Relaxed structures: P63/mmc Pt2B(0001) on Cmcm ScGe2(021)

9 cells of Pt2B(0001) on 2 of ScGe2(021), with [5-4-10] along [100]; the film is strained by +0.8% and −3.5% in the plane and +1.6% along its normal. The learned potential PET-MAD placed the film on the substrate, for up to three pairs of terminations. DFT then relaxed up to 6 Å on each side of the interface, with the rest of the substrate held and the rest of the film rigid, and the same atoms of each slab alone.

The interface (27 B, 32 Ge, 54 Pt and 16 Sc atoms), relaxed in r2SCAN+rVV10:
129
Lattice="-7.7362 0 0 1.9341 -8.3773 0 0 0 40.96" pbc="T T F"
Ge -3.868 -3.188 6.728
Ge 0 -3.188 6.728
Ge -3.864 -6.979 7.286
Ge 0.004 -6.979 7.286
Sc -5.801 -1.408 7.825
Sc -1.933 -1.408 7.825
Sc -5.801 -4.948 8.071
Sc -1.933 -4.948 8.071
Ge -5.799 -7.841 8.726
Ge -1.931 -7.841 8.726
Ge -3.868 -3.035 9.174
Ge 0 -3.035 9.174
Ge -3.869 -5.383 10.091
Ge -0.001 -5.383 10.091
Ge -5.802 -0.346 10.557
Ge -1.934 -0.346 10.557
Sc -5.802 -3.174 11.21
Sc -1.934 -3.174 11.21
Sc -5.803 -6.773 11.542
Sc -1.935 -6.773 11.542
Ge -3.868 -1.226 12.197
Ge 0 -1.226 12.197
Ge -3.868 -4.644 12.587
Ge 0 -4.644 12.587
Ge -3.868 -7.001 13.512
Ge 0 -7.001 13.512
Ge -5.802 -2.041 13.901
Ge -1.934 -2.041 13.901
Sc -5.801 -4.905 14.61
Sc -1.932 -4.911 14.603
Sc -3.873 -0.115 14.869
Sc -0.005 -0.109 14.87
Ge -3.858 -2.979 15.536
Ge 0 -2.99 15.566
Ge -3.876 -6.391 15.986
Ge 0.001 -6.418 15.998
Ge -5.826 -0.467 16.763
Ge -1.929 -0.512 16.757
Ge -1.947 -3.764 17.285
Ge -5.801 -3.748 17.323
Sc -5.765 -6.557 18.022
Sc -1.961 -6.579 17.972
Sc -3.881 -1.85 18.26
Sc -0.034 -1.87 18.35
Ge 0.003 -4.665 18.799
Ge -3.825 -4.577 18.92
Ge -3.874 -8.363 19.129
Ge -0.034 -8.215 19.077
Pt -1.979 -8.327 20.813
Pt 0.134 -6.38 20.843
Pt -3.334 -2.752 20.936
Pt -6.09 -1.732 20.943
Pt -2.632 -5.542 20.995
Pt -5.424 -4.58 20.955
Pt -0.475 -3.634 20.992
Pt -4.889 -7.308 21.088
Pt -1.137 -0.903 21.072
B -1.477 -6.743 22.354
B 0.66 -4.859 22.397
B -2.133 -3.961 22.405
B -4.937 -3.017 22.383
B -2.794 -1.212 22.409
B -5.596 -0.195 22.423
B 1.274 -7.673 22.484
B -4.289 -5.768 22.454
B 0.05 -2.091 22.463
Pt -1.976 -8.318 23.682
Pt 0.138 -6.445 23.742
Pt -6.038 -1.796 23.749
Pt -4.789 -7.375 23.82
Pt -2.63 -5.549 23.779
Pt -5.454 -4.588 23.78
Pt -0.489 -3.678 23.777
Pt -3.286 -2.775 23.763
Pt -1.149 -0.886 23.796
Pt 1.278 -7.594 26.177
Pt -1.515 -6.664 26.177
Pt -4.309 -5.733 26.177
Pt 0.634 -4.802 26.177
Pt -2.16 -3.871 26.177
Pt -4.954 -2.94 26.177
Pt -0.011 -2.01 26.177
Pt -2.805 -1.079 26.177
Pt -5.598 -0.148 26.177
B -2.019 -8.251 27.588
B -4.812 -7.32 27.588
B 0.13 -6.389 27.588
B -2.663 -5.458 27.588
B -5.457 -4.527 27.588
B -0.514 -3.597 27.588
B -3.308 -2.666 27.588
B -6.102 -1.735 27.588
B -1.159 -0.804 27.588
Pt 1.281 -7.594 29
Pt -1.513 -6.663 29
Pt -4.306 -5.732 29
Pt 0.636 -4.801 29
Pt -2.158 -3.87 29
Pt -4.951 -2.94 29
Pt -0.009 -2.009 29
Pt -2.802 -1.078 29
Pt -5.596 -0.147 29
Pt -2.02 -8.281 31.401
Pt -4.814 -7.35 31.401
Pt 0.129 -6.42 31.401
Pt -2.665 -5.489 31.401
Pt -5.459 -4.558 31.401
Pt -0.516 -3.627 31.401
Pt -3.31 -2.696 31.401
Pt -6.103 -1.766 31.401
Pt -1.161 -0.835 31.401
B 1.278 -7.632 32.874
B -1.516 -6.702 32.874
B -4.309 -5.771 32.874
B 0.633 -4.84 32.874
B -2.16 -3.909 32.874
B -4.954 -2.978 32.874
B -0.012 -2.047 32.874
B -2.805 -1.117 32.874
B -5.599 -0.186 32.874
Pt -2.024 -8.293 34.247
Pt -4.818 -7.363 34.247
Pt 0.125 -6.432 34.247
Pt -2.669 -5.501 34.247
Pt -5.462 -4.57 34.247
Pt -0.52 -3.639 34.247
Pt -3.313 -2.709 34.247
Pt -6.107 -1.778 34.247
Pt -1.164 -0.847 34.247

The strained slab of P63/mmc Pt2B(0001) alone (27 B and 54 Pt atoms), relaxed in r2SCAN+rVV10:
81
Lattice="-7.7362 0 0 1.9341 -8.3773 0 0 0 26.88" pbc="T T F"
Pt -1.968 -8.276 6.777
Pt -4.761 -7.345 6.777
Pt 0.181 -6.415 6.777
Pt -2.613 -5.484 6.777
Pt -5.407 -4.553 6.777
Pt -0.464 -3.623 6.777
Pt -3.257 -2.691 6.777
Pt -6.051 -1.76 6.777
Pt -1.108 -0.83 6.777
B 1.319 -7.619 8.161
B -1.475 -6.688 8.161
B -4.268 -5.757 8.161
B 0.674 -4.827 8.161
B -2.119 -3.896 8.161
B -4.913 -2.965 8.161
B 0.03 -2.034 8.161
B -2.764 -1.103 8.161
B -5.557 -0.173 8.161
Pt -1.979 -8.261 9.632
Pt -4.772 -7.33 9.631
Pt 0.171 -6.399 9.632
Pt -2.622 -5.468 9.632
Pt -5.416 -4.537 9.631
Pt -0.474 -3.606 9.632
Pt -3.268 -2.676 9.632
Pt -6.061 -1.745 9.632
Pt -1.119 -0.814 9.632
Pt 1.302 -7.589 12.03
Pt -1.492 -6.659 12.03
Pt -4.285 -5.728 12.03
Pt 0.657 -4.797 12.03
Pt -2.137 -3.866 12.03
Pt -4.93 -2.935 12.03
Pt 0.012 -2.004 12.03
Pt -2.781 -1.074 12.03
Pt -5.575 -0.143 12.03
B -1.995 -8.246 13.441
B -4.789 -7.315 13.441
B 0.154 -6.384 13.441
B -2.64 -5.453 13.441
B -5.434 -4.522 13.441
B -0.491 -3.592 13.441
B -3.285 -2.661 13.441
B -6.078 -1.73 13.441
B -1.136 -0.799 13.441
Pt 1.304 -7.589 14.853
Pt -1.489 -6.658 14.853
Pt -4.283 -5.727 14.853
Pt 0.66 -4.796 14.853
Pt -2.134 -3.865 14.853
Pt -4.928 -2.934 14.853
Pt 0.015 -2.004 14.853
Pt -2.779 -1.073 14.853
Pt -5.572 -0.142 14.853
Pt -1.997 -8.276 17.253
Pt -4.79 -7.345 17.253
Pt 0.152 -6.415 17.253
Pt -2.642 -5.484 17.253
Pt -5.435 -4.553 17.253
Pt -0.493 -3.622 17.253
Pt -3.286 -2.691 17.253
Pt -6.08 -1.76 17.253
Pt -1.137 -0.83 17.253
B 1.301 -7.627 18.726
B -1.492 -6.696 18.726
B -4.286 -5.766 18.726
B 0.657 -4.835 18.726
B -2.137 -3.904 18.726
B -4.931 -2.973 18.726
B 0.012 -2.042 18.726
B -2.782 -1.112 18.726
B -5.575 -0.181 18.726
Pt -2 -8.288 20.1
Pt -4.794 -7.358 20.1
Pt 0.149 -6.427 20.1
Pt -2.645 -5.496 20.1
Pt -5.439 -4.565 20.1
Pt -0.496 -3.634 20.1
Pt -3.29 -2.704 20.1
Pt -6.083 -1.773 20.1
Pt -1.141 -0.842 20.1
